Relaxed structures from a DFT study of these cases:
- trimethoxy(propyl)silane adsorbed on amorphous MoO3 with 4.1 OH per nm² (a model of molybdenum's native oxide)
- the reaction Si(nPr)(OMe)3 → Si(nPr)(OMe)2* + OMe* (Si(nPr)(OMe)3 = trimethoxy(propyl)silane) on amorphous MoO3 with 4.1 OH per nm² (a model of molybdenum's native oxide)
- the reaction O-H* + Si(nPr)(OMe)3 → O-Si(nPr)(OMe)2* + MeOH (Si(nPr)(OMe)3 = trimethoxy(propyl)silane) on amorphous MoO3 with 4.1 OH per nm² (a model of molybdenum's native oxide)

They can include metastable forms and reference structures, such as a clean host or a free molecule. Learned potentials proposed many of the starting structures, and made any amorphous part.

A slab (C6H22Mo24O78Si), relaxed in r2SCAN+rVV10 with the first 43 atoms held:
131
Lattice="13 0 0 -6.5 11.2583 0 0 0 35" pbc="T T F"
O -2.15 4.494 6
O -0.95 9.185 7.228
O 8.567 1.091 7.396
Mo -2.117 4.834 7.626
O -1.539 6.527 7.747
O 6.435 5.624 7.984
O 9.152 5.327 8.115
O -0.499 4.086 8.322
O 10.257 3.019 8.43
O 5.812 8.746 8.506
O 2.169 2.164 8.592
O 3.189 4.625 8.637
Mo -1.074 8.255 8.609
O 0.763 7.199 8.722
Mo 8.962 1.84 8.828
O 2.924 8.847 8.979
O 7.749 3.328 9.081
Mo 7.602 5.463 9.164
O -2.623 8.65 9.317
O 4.824 2.537 9.488
Mo 2.947 3.269 9.6
O 0.022 9.267 9.84
O 9.829 0.616 9.915
O -0.38 1.605 9.936
O 7.693 7.056 9.885
Mo 1.635 8.255 9.87
Mo -0.29 3.282 9.985
O -5.095 9.765 10.029
O 7.378 1.193 10.089
Mo 6.277 8.704 10.109
O -2.503 11.09 10.23
Mo 6.331 2.698 10.397
O 1.331 3.843 10.587
O 6.424 4.612 10.554
O -1.199 6.78 10.633
O 5.244 7.024 10.683
O 5.21 9.742 10.908
Mo -3.538 9.984 10.949
O 9.081 5.018 10.977
O -1.529 3.874 11.064
O 2.178 7.141 11.236
O 3.85 4.557 11.278
O 2.118 9.838 11.312
O 3.039 2.051 11.453
Mo 9.029 0.25 11.621
O 9.08 2.449 11.704
Mo 4.91 5.761 11.885
O -2.717 8.587 11.972
O 5.976 2.447 12.057
Mo 9.676 4.039 12.277
Mo -1.509 7.235 12.259
O 7.082 8.244 12.346
O -4.089 10.901 12.344
O 10.33 0.196 12.66
O 7.543 0.512 12.848
O 0.163 7.738 12.767
O -2.14 5.751 12.936
O 0.858 2.055 13.015
Mo 2.753 1.69 13.136
O 6.12 5.123 13.105
O 3.916 6.668 13.071
Mo 1.946 7.058 13.213
O 11.107 3.113 13.5
O 4.577 0.712 13.579
O 8.613 4.392 13.617
O 1.478 5.566 13.831
O 3.352 3.072 13.882
Mo 6.285 1.162 13.979
Mo 7.048 8.366 14.081
Mo -0.516 2.275 14.242
O -1.872 8.013 14.43
O 2.199 8.167 14.494
O 6.557 2.853 14.628
O -4.524 9.154 14.681
O 5.637 9.248 14.656
O 2.168 0.746 14.889
O 11.963 0.738 14.888
Mo 6.74 4.737 14.906
O 7.169 6.71 14.854
H -2.251 10.693 14.864
H 2.837 9.504 15.036
O 6.577 0.232 15.341
O 3.303 10.337 15.342
O 0.066 3.23 15.527
O 5.333 4.943 15.772
O -2.46 10.357 15.758
H -0.789 4.655 15.906
H 8.528 6.839 15.913
Mo -2.449 8.355 16.023
O -1.517 5.297 16.085
O 8.013 4.621 16.214
O -3.582 6.787 16.326
Mo 4.862 10.437 16.275
Mo -4.383 11.009 16.393
O 10.194 2.93 16.544
O -6.127 10.653 16.593
Mo 9.902 4.606 16.78
H 10.683 1.449 17.107
O -1.167 8.096 17.055
O 4.811 9.102 17.281
O -3.845 9.262 17.264
O 10.928 0.536 17.422
H 6.679 7.133 17.454
O 2.468 0.829 17.622
H -4.439 8.751 17.928
O 9.9 4.84 18.445
C 6.836 7.019 18.526
H 7.236 6.025 18.736
H 5.873 7.155 19.02
O 7.77 8.02 18.955
H 6.532 10.74 19.129
H -2.099 9.789 19.52
H -2.538 8.074 19.635
C -2.518 9.025 20.176
C 6.389 10.813 20.209
H 5.371 11.145 20.403
H 9.027 5.83 20.537
Si 7.818 8.566 20.544
H 0.597 0.283 20.611
O -3.817 9.438 20.586
O 6.567 9.546 20.843
H -1.878 8.917 21.053
H 6.77 6.592 21.49
C 8.891 6.145 21.576
C 7.712 7.121 21.685
H -3.184 6.66 21.855
H 7.812 4.364 22.173
H 9.562 4.234 22.365
C 8.713 4.914 22.455
H 7.624 7.499 22.709
H 8.613 5.194 23.506

A slab (C6H22Mo24O78Si), relaxed in r2SCAN+rVV10 with the first 43 atoms held:
131
Lattice="13 0 0 -6.5 11.2583 0 0 0 35" pbc="T T F"
O -2.15 4.494 6
O -0.95 9.185 7.228
O 8.567 1.091 7.396
Mo -2.117 4.834 7.626
O -1.539 6.527 7.747
O 6.435 5.624 7.984
O 9.152 5.327 8.115
O -0.499 4.086 8.322
O 10.257 3.019 8.43
O 5.812 8.746 8.506
O 2.169 2.164 8.592
O 3.189 4.625 8.637
Mo -1.074 8.255 8.609
O 0.763 7.199 8.722
Mo 8.962 1.84 8.828
O 2.924 8.847 8.979
O 7.749 3.328 9.081
Mo 7.602 5.463 9.164
O -2.623 8.65 9.317
O 4.824 2.537 9.488
Mo 2.947 3.269 9.6
O 0.022 9.267 9.84
O 9.829 0.616 9.915
O -0.38 1.605 9.936
O 7.693 7.056 9.885
Mo 1.635 8.255 9.87
Mo -0.29 3.282 9.985
O -5.095 9.765 10.029
O 7.378 1.193 10.089
Mo 6.277 8.704 10.109
O -2.503 11.09 10.23
Mo 6.331 2.698 10.397
O 1.331 3.843 10.587
O 6.424 4.612 10.554
O -1.199 6.78 10.633
O 5.244 7.024 10.683
O 5.21 9.742 10.908
Mo -3.538 9.984 10.949
O 9.081 5.018 10.977
O -1.529 3.874 11.064
O 2.178 7.141 11.236
O 3.85 4.557 11.278
O 2.118 9.838 11.312
O 3.041 2.044 11.439
Mo 9.015 0.255 11.619
O 9.072 2.449 11.689
Mo 4.917 5.756 11.884
O -2.7 8.604 11.985
O 5.971 2.443 12.055
Mo 9.673 4.031 12.276
Mo -1.509 7.236 12.257
O 7.122 8.293 12.344
O -4.086 10.905 12.348
O 10.322 0.207 12.651
O 0.162 7.714 12.782
O 7.533 0.519 12.854
O -2.166 5.771 12.944
O 0.855 2.055 13.002
Mo 2.738 1.697 13.119
O 6.122 5.126 13.096
O 3.923 6.67 13.074
Mo 1.967 7.061 13.206
O 11.092 3.144 13.502
O 4.559 0.717 13.61
O 8.591 4.38 13.6
O 3.348 3.081 13.855
O 1.51 5.587 13.875
Mo 6.272 1.166 13.99
Mo 7.065 8.387 14.08
Mo -0.537 2.259 14.232
O -1.873 8.025 14.476
O 2.205 8.209 14.458
O 6.519 2.857 14.645
O 5.63 9.224 14.646
O -4.526 9.181 14.745
O 11.947 0.699 14.838
O 7.224 6.719 14.802
O 2.147 0.784 14.917
Mo 6.785 4.741 14.901
H 2.812 9.532 14.976
H -2.267 10.726 14.957
O 6.567 0.231 15.349
O 3.266 10.37 15.288
O 0.071 3.132 15.535
O 5.399 5.034 15.778
O -2.499 10.375 15.841
H 8.506 6.827 15.884
Mo -2.5 8.368 16.044
H 2.991 4.486 16.059
O 8.061 4.626 16.181
O -1.467 5.312 16.203
H 0.9 7.1 16.215
Mo 4.809 10.465 16.245
O -3.629 6.816 16.359
Mo -4.435 11.043 16.405
O 10.187 2.91 16.507
H 2.196 2.967 16.483
O 6.831 10.672 16.601
H 3.945 3.144 16.723
C 2.985 3.659 16.772
Mo 9.968 4.601 16.796
H -0.583 5.37 16.761
H 2.401 6.476 16.934
H 10.614 1.49 17.057
C 1.355 6.723 17.125
O -1.25 8.111 17.116
O 4.759 9.117 17.238
O 10.863 0.562 17.37
O -3.901 9.285 17.359
O 0.628 5.547 17.527
O 2.405 0.846 17.651
H -4.591 8.767 17.788
H 1.285 7.486 17.901
H 0.133 2.547 18.011
O 2.805 4.136 18.101
O 9.948 4.765 18.464
Si 1.332 4.538 18.67
C 0.188 3.122 18.944
H -0.827 3.482 19.143
H -0.014 0.338 19.252
H 3.616 5.739 19.904
H 1.722 1.98 19.958
C 0.662 2.215 20.09
O 1.576 5.344 20.053
C -0.132 0.918 20.171
H 2.572 7.155 20.18
H 11.801 1.116 20.293
C 2.724 6.1 20.419
H 0.198 0.3 21.008
H 0.583 2.762 21.033
H 2.866 6.002 21.495

A slab (C6H22Mo24O78Si), relaxed in r2SCAN+rVV10 with the first 43 atoms held:
131
Lattice="13 0 0 -6.5 11.2583 0 0 0 35" pbc="T T F"
O -2.15 4.494 6
O -0.95 9.185 7.228
O 8.567 1.091 7.396
Mo -2.117 4.834 7.626
O -1.539 6.527 7.747
O 6.435 5.624 7.984
O 9.152 5.327 8.115
O -0.499 4.086 8.322
O 10.257 3.019 8.43
O 5.812 8.746 8.506
O 2.169 2.164 8.592
O 3.189 4.625 8.637
Mo -1.074 8.255 8.609
O 0.763 7.199 8.722
Mo 8.962 1.84 8.828
O 2.924 8.847 8.979
O 7.749 3.328 9.081
Mo 7.602 5.463 9.164
O -2.623 8.65 9.317
O 4.824 2.537 9.488
Mo 2.947 3.269 9.6
O 0.022 9.267 9.84
O 9.829 0.616 9.915
O -0.38 1.605 9.936
O 7.693 7.056 9.885
Mo 1.635 8.255 9.87
Mo -0.29 3.282 9.985
O -5.095 9.765 10.029
O 7.378 1.193 10.089
Mo 6.277 8.704 10.109
O -2.503 11.09 10.23
Mo 6.331 2.698 10.397
O 1.331 3.843 10.587
O 6.424 4.612 10.554
O -1.199 6.78 10.633
O 5.244 7.024 10.683
O 5.21 9.742 10.908
Mo -3.538 9.984 10.949
O 9.081 5.018 10.977
O -1.529 3.874 11.064
O 2.178 7.141 11.236
O 3.85 4.557 11.278
O 2.118 9.838 11.312
O 3.037 2.052 11.453
Mo 9.031 0.25 11.621
O 9.085 2.449 11.699
Mo 4.91 5.761 11.885
O -2.718 8.585 11.972
O 5.976 2.447 12.057
Mo 9.677 4.038 12.275
Mo -1.509 7.234 12.259
O 7.08 8.247 12.343
O -4.089 10.902 12.344
O 10.331 0.194 12.662
O 7.545 0.514 12.846
O 0.163 7.738 12.765
O -2.14 5.749 12.938
O 0.857 2.057 13.019
Mo 2.753 1.69 13.137
O 6.118 5.121 13.106
O 3.917 6.67 13.071
Mo 1.947 7.065 13.213
O 11.102 3.111 13.509
O 4.577 0.711 13.578
O 8.609 4.387 13.609
O 1.483 5.575 13.841
O 3.355 3.07 13.883
Mo 6.285 1.161 13.977
Mo 7.053 8.366 14.079
Mo -0.516 2.277 14.249
O -1.864 8.012 14.428
O 2.204 8.181 14.486
O 6.557 2.85 14.628
O -4.517 9.152 14.671
O 5.648 9.249 14.665
O 7.18 6.707 14.846
O 2.167 0.746 14.888
O 11.965 0.743 14.902
Mo 6.75 4.734 14.902
H -2.248 10.698 14.864
H 2.848 9.514 15.039
O 6.579 0.229 15.338
O 3.314 10.343 15.351
O 0.064 3.236 15.531
O 5.348 4.944 15.776
O -2.457 10.36 15.758
H -0.791 4.648 15.94
H 8.533 6.836 15.892
Mo -2.449 8.358 16.019
O -1.511 5.295 16.134
O 8.026 4.616 16.206
O -3.581 6.791 16.318
Mo 4.872 10.436 16.288
Mo -4.378 11.014 16.396
O 10.198 2.938 16.63
O -6.122 10.662 16.609
Mo 9.9 4.617 16.821
O -1.173 8.103 17.06
H 10.688 1.441 17.154
O 4.817 9.09 17.28
O -3.852 9.26 17.253
O 10.934 0.521 17.449
H 6.55 7.063 17.365
O 2.493 0.834 17.619
H -4.497 8.738 17.857
C 6.79 6.935 18.419
O 9.859 4.898 18.479
H 7.301 5.982 18.573
O 7.639 8.017 18.825
H 5.853 6.957 18.979
H -2.372 10.216 19.528
H 6.425 10.774 19.512
H -2.561 8.464 19.716
H 4.802 10.124 19.828
C -2.753 9.434 20.185
C 5.766 10.358 20.279
Si 7.715 8.512 20.426
O -4.142 9.663 20.403
O 6.307 9.172 20.864
H 8.959 6.549 21.114
H -2.222 9.478 21.138
H 5.627 11.104 21.061
H 7.254 6.344 21.433
C 8.075 7.065 21.511
C 8.298 7.443 22.982
H -3.894 8.178 23.052
H 7.403 7.941 23.366
H 9.539 5.742 23.498
H 7.823 5.501 23.817
C 8.63 6.235 23.849
H 8.783 6.521 24.891

A slab (C6H22Mo24O78Si), relaxed in r2SCAN+rVV10 with the first 43 atoms held:
131
Lattice="13 0 0 -6.5 11.2583 0 0 0 35" pbc="T T F"
O -2.15 4.494 6
O -0.95 9.185 7.228
O 8.567 1.091 7.396
Mo -2.117 4.834 7.626
O -1.539 6.527 7.747
O 6.435 5.624 7.984
O 9.152 5.327 8.115
O -0.499 4.086 8.322
O 10.257 3.019 8.43
O 5.812 8.746 8.506
O 2.169 2.164 8.592
O 3.189 4.625 8.637
Mo -1.074 8.255 8.609
O 0.763 7.199 8.722
Mo 8.962 1.84 8.828
O 2.924 8.847 8.979
O 7.749 3.328 9.081
Mo 7.602 5.463 9.164
O -2.623 8.65 9.317
O 4.824 2.537 9.488
Mo 2.947 3.269 9.6
O 0.022 9.267 9.84
O 9.829 0.616 9.915
O -0.38 1.605 9.936
O 7.693 7.056 9.885
Mo 1.635 8.255 9.87
Mo -0.29 3.282 9.985
O -5.095 9.765 10.029
O 7.378 1.193 10.089
Mo 6.277 8.704 10.109
O -2.503 11.09 10.23
Mo 6.331 2.698 10.397
O 1.331 3.843 10.587
O 6.424 4.612 10.554
O -1.199 6.78 10.633
O 5.244 7.024 10.683
O 5.21 9.742 10.908
Mo -3.538 9.984 10.949
O 9.081 5.018 10.977
O -1.529 3.874 11.064
O 2.178 7.141 11.236
O 3.85 4.557 11.278
O 2.118 9.838 11.312
O 3.035 2.052 11.452
Mo 9.018 0.252 11.619
O 9.071 2.453 11.706
Mo 4.912 5.76 11.883
O -2.706 8.594 11.979
O 5.961 2.442 12.052
Mo 9.677 4.04 12.277
Mo -1.505 7.234 12.259
O -4.089 10.901 12.346
O 7.121 8.271 12.356
O 10.311 0.203 12.67
O 7.517 0.505 12.827
O 0.163 7.73 12.781
O -2.135 5.75 12.936
O 0.851 2.043 13.027
Mo 2.75 1.699 13.135
O 6.148 5.127 13.069
O 3.918 6.659 13.078
Mo 1.946 7.027 13.212
O 11.1 3.099 13.505
O 4.552 0.721 13.604
O 8.622 4.402 13.618
O 1.472 5.515 13.778
O 3.335 3.089 13.876
Mo 6.274 1.151 13.979
Mo 7.069 8.372 14.092
Mo -0.528 2.262 14.255
O -1.895 8.007 14.456
O 2.186 8.092 14.532
O 6.603 2.835 14.604
O 5.656 9.259 14.65
O 7.166 6.711 14.837
O -4.508 9.14 14.751
O 11.944 0.728 14.909
O 2.153 0.767 14.906
Mo 6.745 4.723 14.879
H -2.249 10.721 14.951
H 2.833 9.439 15.065
O 6.577 0.185 15.313
O 3.293 10.28 15.357
O 0.043 3.222 15.539
O 5.295 4.94 15.658
O -2.481 10.368 15.833
H -0.854 4.668 15.92
H 8.487 6.848 15.926
Mo -2.486 8.354 16.038
O -1.604 5.288 16.072
O 7.984 4.626 16.216
H 1.393 5.689 16.312
Mo 4.857 10.408 16.28
O -3.643 6.828 16.387
Mo -4.396 11.061 16.417
O 10.15 2.908 16.636
H 3.166 3.834 16.621
O -6.125 10.665 16.617
Mo 9.844 4.587 16.829
H 7.502 2.025 17.11
O -1.21 8.09 17.074
H 10.651 1.408 17.151
O 4.854 9.058 17.266
O 10.898 0.486 17.437
C 1.492 5.945 17.37
H 3.632 6.18 17.36
O -3.855 9.307 17.377
O 5.506 2.43 17.464
H 1.286 7.011 17.48
O 2.435 0.898 17.635
C 3.202 4.089 17.686
H -4.549 8.791 17.802
H 6.6 0.751 17.949
C 6.736 1.831 17.866
H 0.718 5.399 17.916
C 2.879 5.577 17.878
H 2.424 3.478 18.159
Si 4.843 3.607 18.4
O 5.939 4.819 18.45
O 9.858 4.867 18.483
H 7.087 2.223 18.825
H 2.958 5.841 18.939
H 5.528 6.715 19.168
C 6.071 5.81 19.456
H 7.132 6.047 19.566
H 4.238 1.099 19.859
O 4.724 3.122 19.961
H 2.878 2.185 20.2
C 3.943 2.014 20.382
H 5.693 5.456 20.418
H 4.101 1.877 21.451

A slab (C6H22Mo24O78Si), relaxed in r2SCAN+rVV10 with the first 43 atoms held:
131
Lattice="13 0 0 -6.5 11.2583 0 0 0 35" pbc="T T F"
O -2.15 4.494 6
O -0.95 9.185 7.228
O 8.567 1.091 7.396
Mo -2.117 4.834 7.626
O -1.539 6.527 7.747
O 6.435 5.624 7.984
O 9.152 5.327 8.115
O -0.499 4.086 8.322
O 10.257 3.019 8.43
O 5.812 8.746 8.506
O 2.169 2.164 8.592
O 3.189 4.625 8.637
Mo -1.074 8.255 8.609
O 0.763 7.199 8.722
Mo 8.962 1.84 8.828
O 2.924 8.847 8.979
O 7.749 3.328 9.081
Mo 7.602 5.463 9.164
O -2.623 8.65 9.317
O 4.824 2.537 9.488
Mo 2.947 3.269 9.6
O 0.022 9.267 9.84
O 9.829 0.616 9.915
O -0.38 1.605 9.936
O 7.693 7.056 9.885
Mo 1.635 8.255 9.87
Mo -0.29 3.282 9.985
O -5.095 9.765 10.029
O 7.378 1.193 10.089
Mo 6.277 8.704 10.109
O -2.503 11.09 10.23
Mo 6.331 2.698 10.397
O 1.331 3.843 10.587
O 6.424 4.612 10.554
O -1.199 6.78 10.633
O 5.244 7.024 10.683
O 5.21 9.742 10.908
Mo -3.538 9.984 10.949
O 9.081 5.018 10.977
O -1.529 3.874 11.064
O 2.178 7.141 11.236
O 3.85 4.557 11.278
O 2.118 9.838 11.312
O 3.049 2.052 11.453
Mo 9.027 0.251 11.619
O 9.083 2.441 11.677
Mo 4.91 5.761 11.895
O -2.719 8.585 11.974
O 5.97 2.435 12.054
Mo 9.673 4.029 12.262
Mo -1.518 7.224 12.258
O 7.087 8.298 12.394
O -4.084 10.9 12.35
O 10.328 0.196 12.66
O 7.54 0.507 12.846
O 0.141 7.728 12.79
O -2.142 5.732 12.927
O 0.859 2.046 12.991
Mo 2.763 1.691 13.132
O 6.108 5.141 13.108
O 3.909 6.684 13.077
Mo 1.957 7.076 13.218
O 11.086 3.056 13.485
O 4.554 0.723 13.612
O 8.576 4.369 13.565
O 3.331 3.081 13.885
O 1.49 5.595 13.862
Mo 6.286 1.153 13.985
Mo 7.033 8.388 14.129
Mo -0.519 2.247 14.211
O -1.964 8.005 14.465
O 2.196 8.214 14.478
O 6.594 2.821 14.624
O 5.61 9.245 14.711
O -4.558 9.183 14.784
O 11.961 0.719 14.885
O 2.111 0.77 14.905
Mo 6.834 4.725 14.916
O 7.189 6.72 14.859
H -2.284 10.751 14.92
H 2.813 9.557 15.029
O 6.572 0.207 15.34
O 3.27 10.394 15.34
O 0.001 3.232 15.503
H -1.055 4.529 15.695
O 5.431 4.886 15.815
O -1.841 5.113 15.816
O -2.501 10.406 15.812
H 8.516 6.842 15.906
O 8.124 4.62 16.135
Mo -2.507 8.405 16.053
Mo 4.817 10.489 16.293
Mo -4.434 11.072 16.425
O -3.674 6.893 16.469
O -6.168 10.697 16.651
H 3.509 6.284 17.149
O -1.219 8.11 17.069
Mo 9.957 4.841 17.187
O 4.735 9.142 17.28
H 10.659 1.53 17.359
O 10.133 3.152 17.425
O -3.847 9.357 17.387
O 10.876 0.568 17.457
O 2.42 0.93 17.621
H 5.958 6.825 17.645
H -4.403 8.77 17.944
H 7.098 3.264 17.969
C 3.368 6.062 18.209
H 4.953 4.627 18.334
H 2.573 5.319 18.292
O -2.287 5.555 18.516
O 8.17 4.875 18.735
C 5.793 6.591 18.705
H 3.032 6.98 18.697
C 4.665 5.557 18.829
C 7.535 3.584 18.914
H 5.466 7.539 19.147
H 8.299 2.873 19.224
O 8.407 7.491 19.238
Si 7.417 6.2 19.459
H 6.757 3.651 19.675
H -3.071 8.743 19.8
H 4.506 5.316 19.885
C -3.562 7.848 20.178
H -2.825 7.05 20.256
O 7.255 5.83 21.032
H 9.04 4.756 21.237
H -4.006 8.061 21.152
C 8.212 5.147 21.835
H 7.717 4.317 22.341
H 8.611 5.831 22.585

A slab (C6H22Mo24O78Si), relaxed in r2SCAN+rVV10 with the first 43 atoms held:
131
Lattice="13 0 0 -6.5 11.2583 0 0 0 35" pbc="T T F"
O -2.15 4.494 6
O -0.95 9.185 7.228
O 8.567 1.091 7.396
Mo -2.117 4.834 7.626
O -1.539 6.527 7.747
O 6.435 5.624 7.984
O 9.152 5.327 8.115
O -0.499 4.086 8.322
O 10.257 3.019 8.43
O 5.812 8.746 8.506
O 2.169 2.164 8.592
O 3.189 4.625 8.637
Mo -1.074 8.255 8.609
O 0.763 7.199 8.722
Mo 8.962 1.84 8.828
O 2.924 8.847 8.979
O 7.749 3.328 9.081
Mo 7.602 5.463 9.164
O -2.623 8.65 9.317
O 4.824 2.537 9.488
Mo 2.947 3.269 9.6
O 0.022 9.267 9.84
O 9.829 0.616 9.915
O -0.38 1.605 9.936
O 7.693 7.056 9.885
Mo 1.635 8.255 9.87
Mo -0.29 3.282 9.985
O -5.095 9.765 10.029
O 7.378 1.193 10.089
Mo 6.277 8.704 10.109
O -2.503 11.09 10.23
Mo 6.331 2.698 10.397
O 1.331 3.843 10.587
O 6.424 4.612 10.554
O -1.199 6.78 10.633
O 5.244 7.024 10.683
O 5.21 9.742 10.908
Mo -3.538 9.984 10.949
O 9.081 5.018 10.977
O -1.529 3.874 11.064
O 2.178 7.141 11.236
O 3.85 4.557 11.278
O 2.118 9.838 11.312
O 3.039 2.051 11.448
Mo 9.03 0.25 11.621
O 9.082 2.449 11.701
Mo 4.91 5.761 11.885
O -2.715 8.588 11.976
O 5.976 2.448 12.057
Mo 9.677 4.038 12.275
Mo -1.51 7.234 12.259
O 7.087 8.248 12.347
O -4.091 10.903 12.342
O 10.331 0.194 12.661
O 7.544 0.513 12.846
O 0.16 7.74 12.771
O -2.14 5.749 12.937
O 0.857 2.06 13.013
Mo 2.753 1.693 13.133
O 6.122 5.124 13.104
O 3.916 6.669 13.071
Mo 1.947 7.065 13.213
O 11.105 3.112 13.502
O 4.578 0.713 13.576
O 8.611 4.388 13.612
O 1.482 5.576 13.841
O 3.355 3.073 13.878
Mo 6.285 1.162 13.977
Mo 7.06 8.365 14.083
Mo -0.515 2.277 14.243
O -1.883 8.004 14.444
O 2.205 8.181 14.487
O 6.56 2.852 14.626
O -4.514 9.152 14.681
O 5.653 9.247 14.667
O 2.169 0.743 14.873
O 11.968 0.74 14.893
Mo 6.751 4.736 14.9
O 7.183 6.706 14.851
H -2.246 10.693 14.867
H 2.851 9.513 15.04
O 6.578 0.232 15.339
O 3.321 10.341 15.351
O 0.069 3.234 15.525
O 5.347 4.945 15.77
O -2.456 10.362 15.763
H -0.785 4.655 15.922
H 8.531 6.838 15.946
Mo -2.452 8.359 16.037
O -1.512 5.295 16.115
O 8.027 4.613 16.207
Mo 4.881 10.434 16.285
O -3.58 6.79 16.363
Mo -4.372 11.028 16.392
O 10.207 2.916 16.543
O -6.116 10.674 16.605
Mo 9.906 4.588 16.791
H 10.696 1.438 17.125
O -1.161 8.109 17.058
O 4.823 9.093 17.284
O -3.854 9.282 17.272
O 10.944 0.526 17.441
H 6.521 6.995 17.417
O 2.493 0.871 17.594
H -4.55 8.813 17.856
O 9.882 4.805 18.459
C 6.848 6.951 18.455
H 7.586 6.157 18.586
O 7.413 8.224 18.799
H 5.977 6.746 19.078
H -2.908 7.331 19.138
H 6.583 11.107 19.265
H 4.955 8.959 19.851
H 1.295 0.912 19.997
H -0.605 6.986 19.963
H -2.354 8.764 19.978
C 0.711 0.007 20.147
C -2.639 7.718 20.125
O -4.881 10.184 20.342
Si 7.714 8.616 20.407
C -1.452 6.924 20.65
H -1.715 5.871 20.766
C 5.043 8.695 20.909
H 0.071 0.132 21.024
C -3.866 7.637 21.046
H 4.36 7.873 21.123
H 8.824 6.592 21.161
O 6.364 8.282 21.247
H 4.757 9.557 21.515
H -1.129 7.301 21.623
H -3.612 7.989 22.051

A slab (C5H18Mo24O77Si), relaxed in r2SCAN+rVV10 with the first 43 atoms held:
125
Lattice="13 0 0 -6.5 11.2583 0 0 0 35" pbc="T T F"
O -2.15 4.494 6
O -0.95 9.185 7.228
O 8.567 1.091 7.396
Mo -2.117 4.834 7.626
O -1.539 6.527 7.747
O 6.435 5.624 7.984
O 9.152 5.327 8.115
O -0.499 4.086 8.322
O 10.257 3.019 8.43
O 5.812 8.746 8.506
O 2.169 2.164 8.592
O 3.189 4.625 8.637
Mo -1.074 8.255 8.609
O 0.763 7.199 8.722
Mo 8.962 1.84 8.828
O 2.924 8.847 8.979
O 7.749 3.328 9.081
Mo 7.602 5.463 9.164
O -2.623 8.65 9.317
O 4.824 2.537 9.488
Mo 2.947 3.269 9.6
O 0.022 9.267 9.84
O 9.829 0.616 9.915
O -0.38 1.605 9.936
O 7.693 7.056 9.885
Mo 1.635 8.255 9.87
Mo -0.29 3.282 9.985
O -5.095 9.765 10.029
O 7.378 1.193 10.089
Mo 6.277 8.704 10.109
O -2.503 11.09 10.23
Mo 6.331 2.698 10.397
O 1.331 3.843 10.587
O 6.424 4.612 10.554
O -1.199 6.78 10.633
O 5.244 7.024 10.683
O 5.21 9.742 10.908
Mo -3.538 9.984 10.949
O 9.081 5.018 10.977
O -1.529 3.874 11.064
O 2.178 7.141 11.236
O 3.85 4.557 11.278
O 2.118 9.838 11.312
O 3.017 2.052 11.451
Mo 9.017 0.253 11.62
O 9.064 2.456 11.705
Mo 4.909 5.76 11.886
O -2.703 8.596 11.974
O 5.962 2.445 12.054
Mo 9.67 4.04 12.281
Mo -1.505 7.236 12.257
O 7.201 8.253 12.31
O -4.09 10.898 12.35
O 10.312 0.208 12.67
O 7.518 0.512 12.83
O 0.166 7.734 12.768
O -2.144 5.757 12.939
O 0.812 2.007 13.034
Mo 2.713 1.694 13.129
O 6.12 5.121 13.094
O 3.914 6.667 13.074
Mo 1.947 7.046 13.213
O 11.091 3.091 13.496
O 4.541 0.746 13.612
O 8.612 4.406 13.62
O 1.472 5.551 13.816
O 3.282 3.084 13.882
Mo 6.269 1.172 13.972
Mo 7.107 8.387 14.041
Mo -0.556 2.249 14.278
O -1.859 8.053 14.434
O 2.189 8.145 14.507
O 5.704 9.326 14.498
O 6.572 2.849 14.628
O -4.474 9.13 14.748
O 7.129 6.736 14.831
O 2.124 0.75 14.906
Mo 6.736 4.752 14.911
H -2.259 10.773 14.944
O 11.933 0.728 14.982
H 2.833 9.468 15.023
O 6.562 0.212 15.315
O 3.303 10.299 15.338
O 0.06 3.243 15.511
H -0.788 4.771 15.819
O 5.313 4.924 15.756
O -2.477 10.41 15.828
H 8.498 6.897 15.893
O -1.518 5.399 16.009
Mo -2.462 8.397 16.01
O 7.993 4.663 16.214
Mo 4.882 10.33 16.247
O -3.622 6.864 16.333
O 10.207 3.012 16.444
Mo -4.405 11.06 16.421
O -6.128 10.62 16.633
Mo 9.922 4.66 16.735
O 4.903 8.824 16.982
H 8.318 1.508 17.065
O -1.189 8.146 17.055
H 5.882 2.392 17.289
O -3.828 9.323 17.379
O 10.882 0.184 17.582
O 2.408 0.918 17.625
H 1.283 11.243 17.722
H -4.514 8.796 17.803
H 5.399 0.841 17.975
C 8.179 0.967 18.006
C 5.803 1.826 18.222
O 9.962 4.858 18.403
H -0.702 2.389 18.46
Si 9.834 0.731 18.785
C 7.165 1.702 18.895
H 5.081 2.337 18.86
H 3.021 9.022 19.004
H 7.553 2.695 19.143
O 10.455 2.089 19.374
C -1.17 2.445 19.447
H 7.055 1.174 19.848
H -1.115 3.47 19.808
H 1.585 9.745 19.767
C 2.665 9.605 19.857
O 3.337 10.857 19.951
H -0.635 1.788 20.137
H 2.871 9.048 20.77
